Relaxed structures from a DFT study of a neutral Mg atom on Al's site in clean AlN(10-10)

They can include metastable forms and reference structures, such as a clean host or a free molecule. Learned potentials proposed many of the starting structures, and made any amorphous part.

A slab (Al79H16MgN80, net moment 1 μB), relaxed in r2SCAN+rVV10 with the first 48 atoms held:
176
Lattice="12.4152 0 0 0 9.9456 0 0 0 25" pbc="T T F"
H 0 4.48 6
H 3.104 4.48 6
H 6.208 4.48 6
H 9.311 4.48 6
H 0 9.453 6
H 3.104 9.453 6
H 6.208 9.453 6
H 9.311 9.453 6
H 0 2.213 6.542
H 3.104 2.213 6.542
H 6.208 2.213 6.542
H 9.311 2.213 6.542
H 0 7.186 6.542
H 3.104 7.186 6.542
H 6.208 7.186 6.542
H 9.311 7.186 6.542
Al 0 0 7.501
Al 3.104 0 7.501
Al 6.208 0 7.501
Al 9.311 0 7.501
N 0 1.898 7.501
N 3.104 1.898 7.501
N 6.208 1.898 7.501
N 9.311 1.898 7.501
Al 0 4.973 7.501
Al 3.104 4.973 7.501
Al 6.208 4.973 7.501
Al 9.311 4.973 7.501
N 0 6.871 7.501
N 3.104 6.871 7.501
N 6.208 6.871 7.501
N 9.311 6.871 7.501
Al 1.552 2.486 8.397
Al 4.656 2.486 8.397
Al 7.76 2.486 8.397
Al 10.863 2.486 8.397
N 1.552 4.385 8.397
N 4.656 4.385 8.397
N 7.76 4.385 8.397
N 10.863 4.385 8.397
Al 1.552 7.459 8.397
Al 4.656 7.459 8.397
Al 7.76 7.459 8.397
Al 10.863 7.459 8.397
N 1.552 9.357 8.397
N 4.656 9.357 8.397
N 7.76 9.357 8.397
N 10.863 9.357 8.397
N 1.552 1.88 10.175
N 4.656 1.88 10.175
N 7.759 1.88 10.175
N 10.863 1.88 10.175
Al 1.552 4.949 10.184
Al 4.656 4.949 10.184
Al 7.759 4.949 10.184
Al 10.863 4.949 10.184
N 1.552 6.853 10.176
N 4.656 6.853 10.176
N 7.759 6.853 10.176
N 10.863 6.853 10.176
Al 1.552 9.922 10.184
Al 4.656 9.922 10.184
Al 7.759 9.922 10.184
Al 10.863 9.922 10.183
Al 0 2.471 11.079
Al 3.105 2.47 11.081
Al 6.207 2.47 11.081
Al 9.311 2.471 11.079
N 0 4.367 11.09
N 3.104 4.367 11.089
N 6.207 4.367 11.089
N 9.311 4.367 11.09
Al 0 7.443 11.08
Al 3.104 7.444 11.08
Al 6.208 7.444 11.08
Al 9.311 7.443 11.08
N 0 9.339 11.088
N 3.104 9.339 11.088
N 6.208 9.339 11.088
N 9.312 9.339 11.088
N 0.001 1.88 12.869
N 3.106 1.879 12.871
N 6.206 1.879 12.871
N 9.311 1.88 12.869
Al 0.001 4.952 12.881
Al 3.105 4.952 12.88
Al 6.206 4.952 12.88
Al 9.311 4.952 12.881
N 0 6.851 12.873
N 3.104 6.851 12.873
N 6.207 6.851 12.873
N 9.311 6.851 12.873
Al 0 9.926 12.878
Al 3.104 9.926 12.879
Al 6.207 9.926 12.879
Al 9.311 9.926 12.878
Al 1.554 2.47 13.763
Al 4.656 2.467 13.772
Al 7.757 2.47 13.763
Al 10.863 2.471 13.76
N 1.554 4.367 13.776
N 4.656 4.365 13.777
N 7.757 4.367 13.776
N 10.863 4.367 13.776
Al 1.552 7.443 13.763
Al 4.656 7.445 13.762
Al 7.759 7.443 13.764
Al 10.863 7.444 13.762
N 1.551 9.338 13.772
N 4.656 9.339 13.773
N 7.76 9.338 13.772
N 10.863 9.339 13.773
N 1.554 1.884 15.552
N 4.656 1.877 15.566
N 7.758 1.884 15.552
N 10.863 1.878 15.554
Al 1.55 4.938 15.58
Al 4.656 4.942 15.577
Al 7.761 4.938 15.58
Al 10.863 4.944 15.581
N 1.552 6.843 15.564
N 4.656 6.845 15.561
N 7.76 6.843 15.564
N 10.863 6.851 15.561
Al 1.552 9.927 15.574
Al 4.656 9.922 15.578
Al 7.76 9.927 15.574
Al 10.863 9.921 15.578
Al 0 2.475 16.416
Al 9.311 2.475 16.416
Al 0 7.46 16.417
Al 3.103 7.452 16.413
Al 6.208 7.452 16.413
Al 9.311 7.46 16.417
N 3.102 9.329 16.448
N 6.21 9.329 16.448
Al 3.111 2.467 16.459
Al 6.201 2.467 16.458
N 0.001 4.365 16.465
N 3.112 4.369 16.472
N 6.2 4.369 16.472
N 9.311 4.365 16.465
N 0.002 9.346 16.459
N 9.31 9.346 16.459
N 3.005 1.841 18.222
N 6.306 1.841 18.222
N 9.334 1.862 18.257
N 12.393 1.862 18.257
Al 3.067 4.937 18.307
Al 6.244 4.937 18.307
Al 9.319 4.938 18.337
Al 12.407 4.938 18.337
N 3.12 6.842 18.275
N 6.191 6.842 18.275
N 9.313 6.83 18.251
N 12.413 6.83 18.251
Al 3.06 9.93 18.305
Al 6.251 9.93 18.305
Al 9.314 9.908 18.34
Al 12.413 9.908 18.34
Al 1.527 2.612 18.878
Al 7.784 2.612 18.878
Al 10.863 2.612 18.902
Al 1.547 7.563 18.901
Al 7.764 7.563 18.901
Al 10.863 7.57 18.896
Al 4.656 7.66 18.875
N 4.656 4.316 19.054
N 1.544 4.367 19.12
N 7.768 4.367 19.121
N 10.863 4.36 19.116
N 1.542 9.305 19.111
N 7.769 9.305 19.111
N 10.863 9.316 19.105
N 4.656 9.418 19.091
Mg 4.656 2.284 19.231

A slab (Al79H16MgN80, net moment 1 μB), relaxed in r2SCAN+rVV10 with the first 48 atoms held:
176
Lattice="12.4152 0 0 0 9.9456 0 0 0 25" pbc="T T F"
H 0 4.48 6
H 3.104 4.48 6
H 6.208 4.48 6
H 9.311 4.48 6
H 0 9.453 6
H 3.104 9.453 6
H 6.208 9.453 6
H 9.311 9.453 6
H 0 2.213 6.542
H 3.104 2.213 6.542
H 6.208 2.213 6.542
H 9.311 2.213 6.542
H 0 7.186 6.542
H 3.104 7.186 6.542
H 6.208 7.186 6.542
H 9.311 7.186 6.542
Al 0 0 7.501
Al 3.104 0 7.501
Al 6.208 0 7.501
Al 9.311 0 7.501
N 0 1.898 7.501
N 3.104 1.898 7.501
N 6.208 1.898 7.501
N 9.311 1.898 7.501
Al 0 4.973 7.501
Al 3.104 4.973 7.501
Al 6.208 4.973 7.501
Al 9.311 4.973 7.501
N 0 6.871 7.501
N 3.104 6.871 7.501
N 6.208 6.871 7.501
N 9.311 6.871 7.501
Al 1.552 2.486 8.397
Al 4.656 2.486 8.397
Al 7.76 2.486 8.397
Al 10.863 2.486 8.397
N 1.552 4.385 8.397
N 4.656 4.385 8.397
N 7.76 4.385 8.397
N 10.863 4.385 8.397
Al 1.552 7.459 8.397
Al 4.656 7.459 8.397
Al 7.76 7.459 8.397
Al 10.863 7.459 8.397
N 1.552 9.357 8.397
N 4.656 9.357 8.397
N 7.76 9.357 8.397
N 10.863 9.357 8.397
N 1.551 1.88 10.176
N 4.655 1.88 10.176
N 7.76 1.88 10.176
N 10.864 1.88 10.176
Al 1.551 4.949 10.184
Al 4.655 4.949 10.183
Al 7.76 4.949 10.183
Al 10.864 4.949 10.183
N 1.552 6.853 10.175
N 4.655 6.853 10.175
N 7.76 6.853 10.175
N 10.864 6.852 10.174
Al 1.551 9.922 10.185
Al 4.654 9.922 10.184
Al 7.761 9.922 10.183
Al 10.864 9.922 10.184
Al 0.001 2.47 11.083
Al 3.103 2.47 11.082
Al 6.207 2.471 11.079
Al 9.312 2.47 11.081
N 0 4.366 11.088
N 3.103 4.366 11.088
N 6.208 4.366 11.086
N 9.312 4.366 11.087
Al 0 7.444 11.08
Al 3.103 7.444 11.081
Al 6.207 7.444 11.078
Al 9.313 7.444 11.078
N -0.001 9.34 11.091
N 3.103 9.339 11.09
N 6.209 9.339 11.085
N 9.312 9.34 11.091
N 0 1.879 12.876
N 3.102 1.878 12.874
N 6.207 1.881 12.872
N 9.312 1.879 12.875
Al 0 4.951 12.879
Al 3.101 4.952 12.879
Al 6.206 4.952 12.875
Al 9.314 4.952 12.877
N 0 6.851 12.869
N 3.102 6.852 12.872
N 6.207 6.851 12.869
N 9.314 6.852 12.868
Al 0 9.926 12.885
Al 3.101 9.923 12.883
Al 6.207 9.927 12.873
Al 9.315 9.925 12.882
Al 1.552 2.467 13.773
Al 4.652 2.471 13.764
Al 7.759 2.471 13.761
Al 10.866 2.469 13.769
N 1.55 4.363 13.772
N 4.655 4.365 13.769
N 7.76 4.366 13.768
N 10.863 4.365 13.774
Al 1.549 7.446 13.766
Al 4.654 7.446 13.76
Al 7.762 7.443 13.752
Al 10.866 7.444 13.762
N 1.548 9.341 13.779
N 4.663 9.341 13.766
N 7.758 9.339 13.772
N 10.864 9.34 13.783
N 7.764 6.851 15.549
N 1.555 1.875 15.572
N 4.651 1.88 15.564
N 7.757 1.875 15.564
N 10.863 1.875 15.569
Al 1.544 4.945 15.575
Al 4.652 4.945 15.57
Al 7.763 4.946 15.566
Al 10.868 4.945 15.577
N 1.543 6.845 15.557
N 4.659 6.845 15.558
N 10.865 6.85 15.556
Al 1.559 9.913 15.599
Al 4.638 9.921 15.572
Al 7.763 9.92 15.569
Al 10.872 9.916 15.594
Al 0.004 2.469 16.435
Al 3.101 2.485 16.445
Al 6.201 2.478 16.413
Al 9.312 2.486 16.418
N 3.101 4.378 16.449
N 6.21 4.359 16.445
Al 0 7.46 16.426
Al 3.095 7.461 16.41
Al 6.212 7.454 16.395
Al 9.317 7.451 16.413
N 3.119 9.313 16.42
N 9.31 4.371 16.454
N 12.413 4.357 16.46
N 0.004 9.346 16.49
N 6.2 9.345 16.463
N 9.303 9.339 16.459
N 3.075 6.843 18.245
N 6.255 6.812 18.212
N 12.389 6.82 18.238
N 0.008 1.856 18.283
N 6.184 1.87 18.283
N 9.303 1.857 18.254
N 3.113 1.996 18.295
Al 3.073 4.94 18.31
Al 6.246 4.934 18.295
Al 9.316 4.929 18.33
Al 12.394 4.938 18.329
N 9.315 6.828 18.252
Al 6.257 9.916 18.293
Al 9.307 9.91 18.327
Mg 3.028 9.934 18.447
Al 12.408 9.889 18.411
Al 1.541 2.648 18.927
Al 7.761 2.599 18.902
Al 10.862 2.587 18.906
Al 4.655 2.709 18.898
Al 4.675 7.371 18.903
Al 1.511 7.552 18.945
Al 7.775 7.574 18.884
Al 10.863 7.578 18.902
N 7.765 4.344 19.101
N 10.854 4.335 19.102
N 1.53 4.401 19.123
N 4.671 4.47 19.099
N 4.77 9.172 19.13
N 7.759 9.324 19.114
N 10.82 9.323 19.113
N 1.42 9.252 19.312

A slab (Al79H16MgN80, net moment 1 μB), relaxed in r2SCAN+rVV10 with the first 48 atoms held:
176
Lattice="12.4152 0 0 0 9.9456 0 0 0 25" pbc="T T F"
H 0 4.48 6
H 3.104 4.48 6
H 6.208 4.48 6
H 9.311 4.48 6
H 0 9.453 6
H 3.104 9.453 6
H 6.208 9.453 6
H 9.311 9.453 6
H 0 2.213 6.542
H 3.104 2.213 6.542
H 6.208 2.213 6.542
H 9.311 2.213 6.542
H 0 7.186 6.542
H 3.104 7.186 6.542
H 6.208 7.186 6.542
H 9.311 7.186 6.542
Al 0 0 7.501
Al 3.104 0 7.501
Al 6.208 0 7.501
Al 9.311 0 7.501
N 0 1.898 7.501
N 3.104 1.898 7.501
N 6.208 1.898 7.501
N 9.311 1.898 7.501
Al 0 4.973 7.501
Al 3.104 4.973 7.501
Al 6.208 4.973 7.501
Al 9.311 4.973 7.501
N 0 6.871 7.501
N 3.104 6.871 7.501
N 6.208 6.871 7.501
N 9.311 6.871 7.501
Al 1.552 2.486 8.397
Al 4.656 2.486 8.397
Al 7.76 2.486 8.397
Al 10.863 2.486 8.397
N 1.552 4.385 8.397
N 4.656 4.385 8.397
N 7.76 4.385 8.397
N 10.863 4.385 8.397
Al 1.552 7.459 8.397
Al 4.656 7.459 8.397
Al 7.76 7.459 8.397
Al 10.863 7.459 8.397
N 1.552 9.357 8.397
N 4.656 9.357 8.397
N 7.76 9.357 8.397
N 10.863 9.357 8.397
N 1.552 1.88 10.174
N 4.655 1.88 10.174
N 7.762 1.88 10.172
N 10.861 1.88 10.171
Al 1.553 4.949 10.185
Al 4.654 4.949 10.184
Al 7.76 4.95 10.183
Al 10.864 4.95 10.184
N 1.552 6.852 10.177
N 4.655 6.852 10.177
N 7.761 6.853 10.176
N 10.863 6.853 10.177
Al 1.552 9.922 10.185
Al 4.655 9.922 10.184
Al 7.759 9.922 10.184
Al 10.864 9.922 10.184
Al 3.103 2.469 11.084
Al 6.209 2.472 11.073
Al 9.312 2.47 11.078
Al 12.413 2.471 11.074
N 0 4.368 11.091
N 3.104 4.366 11.091
N 6.208 4.368 11.088
N 9.312 4.367 11.091
Al 0 7.442 11.082
Al 3.103 7.443 11.083
Al 6.208 7.444 11.079
Al 9.312 7.444 11.08
N -0.001 9.337 11.09
N 3.103 9.339 11.09
N 6.208 9.338 11.089
N 9.312 9.339 11.091
N 3.102 1.882 12.874
N 6.217 1.882 12.855
N 9.313 1.88 12.871
N 12.404 1.881 12.853
Al 0.001 4.949 12.885
Al 3.103 4.947 12.884
Al 6.205 4.951 12.878
Al 9.315 4.952 12.88
N 3.103 6.847 12.875
N 12.412 6.849 12.875
N 6.21 6.851 12.873
N 9.312 6.853 12.876
Al 0.002 9.929 12.88
Al 3.101 9.928 12.883
Al 6.204 9.931 12.878
Al 9.314 9.927 12.88
Al 1.537 2.461 13.77
Al 4.665 2.463 13.768
Al 7.761 2.467 13.757
Al 10.866 2.467 13.765
N 1.553 4.368 13.788
N 4.658 4.37 13.781
N 7.759 4.366 13.779
N 10.862 4.366 13.785
Al 1.55 7.444 13.763
Al 4.655 7.448 13.758
Al 7.76 7.448 13.76
Al 10.865 7.446 13.766
N 1.551 9.329 13.772
N 4.655 9.333 13.771
N 7.759 9.343 13.778
N 10.864 9.342 13.782
N 1.438 1.839 15.508
N 4.758 1.843 15.513
N 7.783 1.884 15.563
N 10.844 1.882 15.569
Al 10.865 4.947 15.587
Al 1.549 4.953 15.589
Al 4.648 4.965 15.574
Al 7.772 4.95 15.569
N 7.762 6.85 15.565
N 10.86 6.849 15.568
N 1.544 6.865 15.569
N 4.664 6.873 15.566
Al 1.532 9.928 15.577
Al 4.664 9.93 15.575
Al 7.765 9.926 15.577
Al 10.865 9.925 15.585
Mg 3.09 2.434 16.44
Al 6.219 2.472 16.39
Al 9.315 2.49 16.421
Al 12.407 2.478 16.416
Al 3.1 7.469 16.421
Al 6.213 7.47 16.408
Al 9.313 7.459 16.421
Al 12.409 7.46 16.427
N 6.209 4.372 16.463
N 9.307 4.377 16.48
N 12.412 4.373 16.481
N 3.117 4.486 16.492
N 6.22 9.339 16.469
N 9.31 9.341 16.468
N 12.403 9.335 16.481
N 3.101 9.365 16.483
N 6.225 1.86 18.259
N 9.313 1.863 18.264
N 12.413 1.866 18.279
Al 12.398 4.933 18.346
Al 3.016 4.985 18.287
Al 6.281 4.963 18.268
N 6.209 6.839 18.274
N 9.306 6.833 18.271
N 12.403 6.826 18.269
N 3.106 6.86 18.301
Al 6.221 9.903 18.322
Al 9.315 9.909 18.334
Al 12.412 9.908 18.347
Al 9.315 4.937 18.351
Al 3.079 9.899 18.382
N 3.072 1.819 18.473
Al 4.654 2.476 18.908
Al 7.771 2.596 18.899
Al 10.862 2.597 18.909
N 4.654 4.31 18.942
Al 1.53 7.567 18.925
Al 4.661 7.615 18.886
Al 7.766 7.591 18.907
Al 10.86 7.582 18.906
Al 1.532 2.614 18.956
N 7.752 4.348 19.131
N 10.854 4.345 19.127
N 1.539 4.375 19.145
N 1.529 9.304 19.139
N 7.764 9.336 19.115
N 10.856 9.328 19.116
N 4.672 9.351 19.116

A slab (Al79H16MgN80, net moment 1 μB), relaxed in r2SCAN+rVV10 with the first 48 atoms held:
176
Lattice="12.4152 0 0 0 9.9456 0 0 0 25" pbc="T T F"
H 0 4.48 6
H 3.104 4.48 6
H 6.208 4.48 6
H 9.311 4.48 6
H 0 9.453 6
H 3.104 9.453 6
H 6.208 9.453 6
H 9.311 9.453 6
H 0 2.213 6.542
H 3.104 2.213 6.542
H 6.208 2.213 6.542
H 9.311 2.213 6.542
H 0 7.186 6.542
H 3.104 7.186 6.542
H 6.208 7.186 6.542
H 9.311 7.186 6.542
Al 0 0 7.501
Al 3.104 0 7.501
Al 6.208 0 7.501
Al 9.311 0 7.501
N 0 1.898 7.501
N 3.104 1.898 7.501
N 6.208 1.898 7.501
N 9.311 1.898 7.501
Al 0 4.973 7.501
Al 3.104 4.973 7.501
Al 6.208 4.973 7.501
Al 9.311 4.973 7.501
N 0 6.871 7.501
N 3.104 6.871 7.501
N 6.208 6.871 7.501
N 9.311 6.871 7.501
Al 1.552 2.486 8.397
Al 4.656 2.486 8.397
Al 7.76 2.486 8.397
Al 10.863 2.486 8.397
N 1.552 4.385 8.397
N 4.656 4.385 8.397
N 7.76 4.385 8.397
N 10.863 4.385 8.397
Al 1.552 7.459 8.397
Al 4.656 7.459 8.397
Al 7.76 7.459 8.397
Al 10.863 7.459 8.397
N 1.552 9.357 8.397
N 4.656 9.357 8.397
N 7.76 9.357 8.397
N 10.863 9.357 8.397
N 1.55 1.881 10.176
N 4.655 1.879 10.176
N 7.761 1.882 10.176
N 10.863 1.881 10.178
Al 1.553 4.948 10.183
Al 4.654 4.949 10.185
Al 7.758 4.949 10.183
Al 10.864 4.949 10.184
N 1.551 6.851 10.174
N 4.655 6.853 10.177
N 7.761 6.851 10.175
N 10.863 6.853 10.176
Al 1.551 9.924 10.181
Al 4.655 9.919 10.185
Al 7.763 9.924 10.179
Al 10.864 9.922 10.184
Al 0.001 2.471 11.081
Al 3.104 2.467 11.085
Al 6.205 2.469 11.082
Al 9.311 2.472 11.081
N -0.001 4.367 11.091
N 3.102 4.364 11.089
N 6.208 4.365 11.088
N 9.311 4.367 11.091
Al 0.002 7.444 11.078
Al 3.102 7.447 11.082
Al 6.208 7.447 11.08
Al 9.31 7.444 11.078
N 0 9.34 11.091
N 3.094 9.341 11.08
N 6.22 9.341 11.074
N 9.312 9.34 11.091
N 0 1.88 12.876
N 3.104 1.881 12.879
N 6.206 1.884 12.875
N 9.31 1.88 12.877
Al 0.003 4.953 12.879
Al 3.099 4.952 12.879
Al 6.205 4.952 12.877
Al 9.309 4.955 12.879
N 3.093 6.844 12.87
N 6.215 6.844 12.87
N 0.001 6.853 12.871
N 9.311 6.856 12.874
Al 0.009 9.926 12.881
Al 3.115 9.92 12.88
Al 6.197 9.923 12.868
Al 9.311 9.927 12.879
Al 4.652 7.449 13.749
N 4.665 9.302 13.682
Al 1.555 2.466 13.771
Al 4.654 2.48 13.78
Al 7.753 2.471 13.761
Al 10.864 2.475 13.759
N 1.548 4.362 13.781
N 4.653 4.384 13.773
N 7.759 4.365 13.778
N 10.862 4.37 13.775
Al 1.553 7.447 13.766
Al 7.754 7.447 13.758
Al 10.867 7.446 13.755
N 1.552 9.344 13.792
N 7.757 9.345 13.787
N 10.866 9.342 13.774
N 1.546 1.881 15.577
N 7.753 1.887 15.576
N 10.86 1.885 15.565
N 4.657 1.995 15.585
Al 1.543 4.948 15.581
Al 4.642 4.942 15.582
Al 7.761 4.949 15.573
Al 10.867 4.949 15.573
N 1.537 6.843 15.561
N 7.765 6.847 15.561
N 4.646 6.869 15.573
N 10.867 6.852 15.557
Al 1.547 9.915 15.61
Mg 4.638 9.904 15.608
Al 7.787 9.932 15.58
Al 10.881 9.929 15.565
Al 3.1 2.499 16.431
Al 6.196 2.519 16.42
Al 9.311 2.496 16.41
Al 12.413 2.486 16.426
Al 6.208 7.412 16.429
Al 0 7.463 16.419
Al 3.076 7.458 16.439
Al 9.32 7.461 16.392
N 9.338 9.348 16.45
N 3.085 4.394 16.485
N 6.215 4.405 16.478
N 9.312 4.375 16.46
N 12.406 4.371 16.471
N 12.392 9.348 16.488
N 2.99 9.298 16.574
N 6.372 9.278 16.617
N 9.311 6.838 18.24
N 3.083 1.859 18.285
N 6.196 1.884 18.294
N 9.297 1.871 18.269
N 12.395 1.859 18.274
Al 6.179 4.931 18.345
Al 9.313 4.939 18.318
Al 12.41 4.939 18.338
N 3.079 6.831 18.295
N 6.167 6.818 18.282
N 12.406 6.84 18.264
Al 9.35 9.93 18.27
Al 6.125 0.011 18.37
Al 3.081 4.939 18.354
Al 3.051 9.901 18.374
Al 12.401 9.907 18.366
Al 7.739 7.5 18.841
Al 1.534 2.6 18.918
Al 4.625 2.612 18.916
Al 7.752 2.646 18.889
Al 10.856 2.618 18.906
Al 1.534 7.589 18.923
Al 4.622 7.581 18.913
Al 10.858 7.573 18.897
N 7.744 9.298 18.997
N 1.531 4.348 19.123
N 4.636 4.355 19.123
N 7.755 4.39 19.105
N 10.851 4.365 19.108
N 10.829 9.322 19.13
N 1.509 9.331 19.195
N 4.625 9.33 19.161

A slab (Al79H16MgN80, net moment 1 μB), relaxed in r2SCAN+rVV10 with the first 48 atoms held:
176
Lattice="12.4152 0 0 0 9.9456 0 0 0 25" pbc="T T F"
H 0 4.48 6
H 3.104 4.48 6
H 6.208 4.48 6
H 9.311 4.48 6
H 0 9.453 6
H 3.104 9.453 6
H 6.208 9.453 6
H 9.311 9.453 6
H 0 2.213 6.542
H 3.104 2.213 6.542
H 6.208 2.213 6.542
H 9.311 2.213 6.542
H 0 7.186 6.542
H 3.104 7.186 6.542
H 6.208 7.186 6.542
H 9.311 7.186 6.542
Al 0 0 7.501
Al 3.104 0 7.501
Al 6.208 0 7.501
Al 9.311 0 7.501
N 0 1.898 7.501
N 3.104 1.898 7.501
N 6.208 1.898 7.501
N 9.311 1.898 7.501
Al 0 4.973 7.501
Al 3.104 4.973 7.501
Al 6.208 4.973 7.501
Al 9.311 4.973 7.501
N 0 6.871 7.501
N 3.104 6.871 7.501
N 6.208 6.871 7.501
N 9.311 6.871 7.501
Al 1.552 2.486 8.397
Al 4.656 2.486 8.397
Al 7.76 2.486 8.397
Al 10.863 2.486 8.397
N 1.552 4.385 8.397
N 4.656 4.385 8.397
N 7.76 4.385 8.397
N 10.863 4.385 8.397
Al 1.552 7.459 8.397
Al 4.656 7.459 8.397
Al 7.76 7.459 8.397
Al 10.863 7.459 8.397
N 1.552 9.357 8.397
N 4.656 9.357 8.397
N 7.76 9.357 8.397
N 10.863 9.357 8.397
N 1.55 1.885 10.175
N 4.656 1.886 10.175
N 7.759 1.88 10.176
N 10.861 1.88 10.176
Al 1.547 4.949 10.186
Al 4.658 4.949 10.186
Al 7.757 4.95 10.186
Al 10.864 4.95 10.187
N 1.54 6.844 10.17
N 4.666 6.843 10.17
N 7.76 6.854 10.175
N 10.861 6.854 10.175
Al 1.552 9.926 10.191
Al 4.654 9.926 10.187
Al 7.758 9.923 10.187
Al 10.865 9.923 10.189
N 3.107 9.294 10.972
Al 0.001 2.467 11.087
Al 3.103 2.486 11.094
Al 6.204 2.468 11.085
Al 9.31 2.472 11.081
N 3.103 4.388 11.082
N 6.209 4.363 11.093
N 9.31 4.368 11.091
N 12.411 4.362 11.093
Al 0 7.445 11.084
Al 3.104 7.434 11.071
Al 6.205 7.444 11.082
Al 9.311 7.443 11.081
N 6.211 9.342 11.096
N 9.311 9.34 11.09
N 12.411 9.342 11.097
N 6.208 1.884 12.882
N 9.308 1.885 12.876
N 12.409 1.882 12.881
N 3.102 2.001 12.883
Al 3.099 4.943 12.888
Al 6.209 4.953 12.882
Al 9.31 4.953 12.882
Al 12.409 4.953 12.883
N 6.216 6.844 12.871
N 12.402 6.843 12.871
N 3.1 6.862 12.882
N 9.309 6.852 12.876
Mg 3.096 9.91 12.903
Al 6.219 9.927 12.894
Al 9.311 9.931 12.879
Al 12.406 9.921 12.902
Al 1.554 2.484 13.768
Al 4.646 2.488 13.766
Al 7.756 2.475 13.766
Al 10.862 2.473 13.766
N 1.535 4.386 13.794
N 4.666 4.389 13.793
N 7.761 4.368 13.784
N 10.856 4.366 13.784
Al 1.533 7.446 13.779
Al 4.665 7.433 13.776
Al 7.757 7.449 13.76
Al 10.861 7.45 13.76
N 7.778 9.343 13.785
N 10.839 9.343 13.786
N 1.434 9.296 13.863
N 4.781 9.292 13.871
N 1.541 1.881 15.582
N 4.653 1.883 15.582
N 7.754 1.881 15.575
N 10.856 1.879 15.574
Al 1.543 4.947 15.592
Al 4.648 4.946 15.59
Al 7.754 4.95 15.58
Al 10.862 4.949 15.58
N 1.544 6.843 15.589
N 4.647 6.843 15.587
N 7.753 6.856 15.569
N 10.861 6.855 15.567
Al 1.528 9.917 15.599
Al 4.651 9.926 15.604
Al 7.759 9.924 15.579
Al 10.862 9.92 15.582
Al 3.094 2.482 16.428
Al 6.202 2.49 16.426
Al 9.307 2.491 16.421
Al 12.408 2.485 16.431
Al 3.094 7.459 16.427
Al 6.197 7.453 16.421
Al 9.31 7.458 16.412
Al 12.411 7.462 16.428
N 3.097 4.366 16.477
N 6.207 4.372 16.475
N 9.306 4.374 16.468
N 12.404 4.369 16.478
N 3.096 9.347 16.491
N 6.222 9.343 16.506
N 9.304 9.344 16.474
N 12.391 9.347 16.512
N 3.096 1.86 18.282
N 6.202 1.87 18.287
N 9.301 1.866 18.276
N 12.404 1.862 18.285
Al 3.094 4.936 18.341
Al 6.194 4.936 18.337
Al 9.311 4.937 18.33
Al 12.408 4.936 18.343
N 3.094 6.835 18.274
N 6.192 6.833 18.267
N 9.312 6.834 18.257
N 12.405 6.834 18.275
Al 9.326 9.918 18.315
Al 3.092 9.908 18.356
Al 6.171 9.927 18.356
Al 12.404 9.912 18.367
Al 1.544 2.608 18.912
Al 4.642 2.613 18.913
Al 7.754 2.63 18.901
Al 10.856 2.612 18.913
Al 7.753 7.53 18.886
Al 1.543 7.568 18.912
Al 4.641 7.573 18.909
Al 10.858 7.569 18.908
N 1.544 4.356 19.116
N 4.647 4.36 19.117
N 7.755 4.376 19.11
N 10.853 4.36 19.117
N 1.541 9.319 19.128
N 4.645 9.322 19.137
N 7.754 9.302 19.06
N 10.843 9.32 19.136
